Relaxed structures from a DFT study of SiCl4 adsorbed on Si(100)-(2×1), with one F on each dimer atom

They can include metastable forms and reference structures, such as a clean host or a free molecule. Learned potentials proposed many of the starting structures, and made any amorphous part.

A slab (Cl4F8H16Si57), relaxed in r2SCAN+rVV10 with the first 32 atoms held:
85
Lattice="10.8715 0 0 0 10.8715 0 0 0 31" pbc="T T F"
H 0.805 0.805 5.004
H 6.24 0.804 5
H 1.912 1.912 5.004
H 7.35 1.914 5
H 3.523 3.523 5.004
H 8.957 3.522 5
H 4.63 4.63 5.004
H 10.068 4.632 5
H 0.804 6.24 5
H 6.241 6.241 5.004
H 7.348 7.348 5.004
H 1.914 7.35 5
H 3.522 8.957 5
H 8.959 8.959 5.004
H 4.632 10.068 5
H 10.066 10.066 5.004
Si 0 0 5.927
Si 5.436 0 5.927
Si 2.718 2.718 5.927
Si 8.154 2.718 5.927
Si 0 5.436 5.927
Si 5.436 5.436 5.927
Si 2.718 8.154 5.927
Si 8.154 8.154 5.927
Si 4.077 1.359 7.286
Si 9.513 1.359 7.286
Si 1.359 4.077 7.286
Si 6.795 4.077 7.286
Si 4.077 6.795 7.286
Si 9.513 6.795 7.286
Si 1.359 9.513 7.286
Si 6.795 9.513 7.286
Si 8.138 0.017 8.643
Si 5.452 2.702 8.643
Si 10.854 2.739 8.642
Si 8.175 5.418 8.641
Si 2.696 5.458 8.645
Si 0.022 8.132 8.645
Si 5.416 8.171 8.641
Si 2.736 10.851 8.642
Si 1.359 1.359 9.93
Si 4.074 4.081 9.935
Si 6.795 6.795 9.93
Si 9.517 9.509 9.935
Si 6.795 1.359 10.059
Si 9.527 4.091 10.064
Si 1.36 6.795 10.079
Si 4.064 9.499 10.064
Si 2.71 2.723 11.261
Si 5.432 5.444 11.261
Si 8.159 8.146 11.261
Si 0.009 10.867 11.261
Si 8.165 2.729 11.431
Si 5.426 10.861 11.431
Si 0.007 5.442 11.483
Si 2.712 8.147 11.483
Si 9.57 1.323 12.701
Si 4.021 1.395 12.7
Si 6.759 4.134 12.701
Si 6.832 9.456 12.7
Si 1.421 4.024 12.756
Si 4.131 6.733 12.757
Si 9.46 6.856 12.756
Si 1.298 9.566 12.756
Si 2.221 0.511 13.933
Si 0.498 2.208 13.933
Si 4.98 3.174 13.886
Si 3.282 4.872 13.929
Si 7.644 5.933 13.934
Si 5.947 7.656 13.933
Si 10.309 8.717 13.929
Si 8.611 10.415 13.886
F 2.633 0.163 15.441
F 0.086 2.556 15.441
F 5.367 2.786 15.391
F 7.992 5.521 15.442
F 5.601 8.069 15.442
F 8.223 10.802 15.391
F 3.038 5.114 15.494
F 10.555 8.475 15.494
Cl 0.171 5.61 16.444
Cl 2.554 7.982 16.423
Si 1.37 6.798 17.576
Cl 2.541 5.632 18.734
Cl 0.213 7.973 18.74

A slab (Cl4F8H16Si57), relaxed in r2SCAN+rVV10 with the first 32 atoms held:
85
Lattice="10.8715 0 0 0 10.8715 0 0 0 31" pbc="T T F"
H 0.805 0.805 5.004
H 6.24 0.804 5
H 1.912 1.912 5.004
H 7.35 1.914 5
H 3.523 3.523 5.004
H 8.957 3.522 5
H 4.63 4.63 5.004
H 10.068 4.632 5
H 0.804 6.24 5
H 6.241 6.241 5.004
H 7.348 7.348 5.004
H 1.914 7.35 5
H 3.522 8.957 5
H 8.959 8.959 5.004
H 4.632 10.068 5
H 10.066 10.066 5.004
Si 0 0 5.927
Si 5.436 0 5.927
Si 2.718 2.718 5.927
Si 8.154 2.718 5.927
Si 0 5.436 5.927
Si 5.436 5.436 5.927
Si 2.718 8.154 5.927
Si 8.154 8.154 5.927
Si 4.077 1.359 7.286
Si 9.513 1.359 7.286
Si 1.359 4.077 7.286
Si 6.795 4.077 7.286
Si 4.077 6.795 7.286
Si 9.513 6.795 7.286
Si 1.359 9.513 7.286
Si 6.795 9.513 7.286
Si 8.129 0.021 8.641
Si 5.454 2.698 8.644
Si 10.857 2.738 8.644
Si 8.175 5.416 8.643
Si 2.699 5.451 8.643
Si 0.02 8.133 8.643
Si 5.416 8.179 8.641
Si 2.738 10.853 8.644
Si 1.366 1.363 9.937
Si 4.074 4.071 9.936
Si 6.796 6.801 9.923
Si 9.506 9.511 9.922
Si 6.791 1.357 10.071
Si 9.518 4.077 10.067
Si 1.36 6.79 10.067
Si 4.079 9.517 10.071
Si 10.86 0.003 11.242
Si 5.432 5.448 11.243
Si 2.729 2.708 11.283
Si 8.155 8.153 11.258
Si 5.432 0.004 11.474
Si 8.157 2.718 11.451
Si 0.006 5.431 11.466
Si 2.719 8.151 11.453
Si 9.566 1.303 12.724
Si 1.42 4.016 12.743
Si 6.742 4.145 12.694
Si 4.132 6.74 12.726
Si 9.46 6.849 12.728
Si 6.851 9.455 12.729
Si 1.291 9.567 12.695
Si 4.03 1.409 12.776
Si 2.195 0.477 13.928
Si 0.497 2.209 13.94
Si 4.964 3.243 13.934
Si 3.228 4.935 13.94
Si 7.651 5.934 13.922
Si 5.941 7.648 13.93
Si 10.373 8.659 13.924
Si 8.657 10.368 13.929
F 0.073 2.6 15.434
F 5.477 2.93 15.417
F 2.837 5.347 15.439
F 8.035 5.531 15.424
F 5.556 8.03 15.438
F 10.777 8.277 15.426
F 2.516 10.834 15.412
F 8.267 10.754 15.435
Cl 5.27 0.2 16.991
Cl 2.897 2.553 17.182
Si 3.843 1.038 18.156
Cl 2.485 10.512 18.684
Cl 4.714 1.8 19.812

A slab (Cl4F8H16Si57), relaxed in r2SCAN+rVV10 with the first 32 atoms held:
85
Lattice="10.8715 0 0 0 10.8715 0 0 0 31" pbc="T T F"
H 0.805 0.805 5.004
H 6.24 0.804 5
H 1.912 1.912 5.004
H 7.35 1.914 5
H 3.523 3.523 5.004
H 8.957 3.522 5
H 4.63 4.63 5.004
H 10.068 4.632 5
H 0.804 6.24 5
H 6.241 6.241 5.004
H 7.348 7.348 5.004
H 1.914 7.35 5
H 3.522 8.957 5
H 8.959 8.959 5.004
H 4.632 10.068 5
H 10.066 10.066 5.004
Si 0 0 5.927
Si 5.436 0 5.927
Si 2.718 2.718 5.927
Si 8.154 2.718 5.927
Si 0 5.436 5.927
Si 5.436 5.436 5.927
Si 2.718 8.154 5.927
Si 8.154 8.154 5.927
Si 4.077 1.359 7.286
Si 9.513 1.359 7.286
Si 1.359 4.077 7.286
Si 6.795 4.077 7.286
Si 4.077 6.795 7.286
Si 9.513 6.795 7.286
Si 1.359 9.513 7.286
Si 6.795 9.513 7.286
Si 8.133 0.02 8.643
Si 5.451 2.699 8.643
Si 10.853 2.738 8.644
Si 8.178 5.416 8.64
Si 2.698 5.455 8.644
Si 0.021 8.13 8.641
Si 5.416 8.175 8.642
Si 2.737 10.857 8.643
Si 1.362 1.365 9.936
Si 4.071 4.074 9.936
Si 6.801 6.796 9.922
Si 9.512 9.507 9.924
Si 6.79 1.359 10.068
Si 9.517 4.079 10.071
Si 1.358 6.791 10.071
Si 4.077 9.518 10.067
Si 5.448 5.433 11.242
Si 0.004 10.86 11.244
Si 2.708 2.728 11.281
Si 8.153 8.155 11.258
Si 5.43 0.005 11.466
Si 8.151 2.719 11.452
Si 0.003 5.433 11.473
Si 2.717 8.157 11.453
Si 9.566 1.292 12.696
Si 4.016 1.42 12.743
Si 6.741 4.133 12.724
Si 4.145 6.741 12.695
Si 9.457 6.853 12.729
Si 6.847 9.458 12.728
Si 1.304 9.568 12.727
Si 1.406 4.027 12.772
Si 2.208 0.502 13.941
Si 0.473 2.196 13.934
Si 4.938 3.228 13.94
Si 3.24 4.959 13.927
Si 7.651 5.94 13.93
Si 5.935 7.648 13.925
Si 10.367 8.66 13.93
Si 8.657 10.373 13.923
F 2.599 0.092 15.439
F 10.837 2.514 15.417
F 5.362 2.837 15.434
F 2.911 5.471 15.41
F 8.042 5.553 15.435
F 5.531 8.031 15.427
F 10.751 8.276 15.438
F 8.273 10.776 15.425
Cl 0.168 5.237 17.024
Cl 2.543 2.888 17.204
Si 1.616 4.416 18.175
Cl 2.982 5.821 18.662
Cl 0.775 3.677 19.857
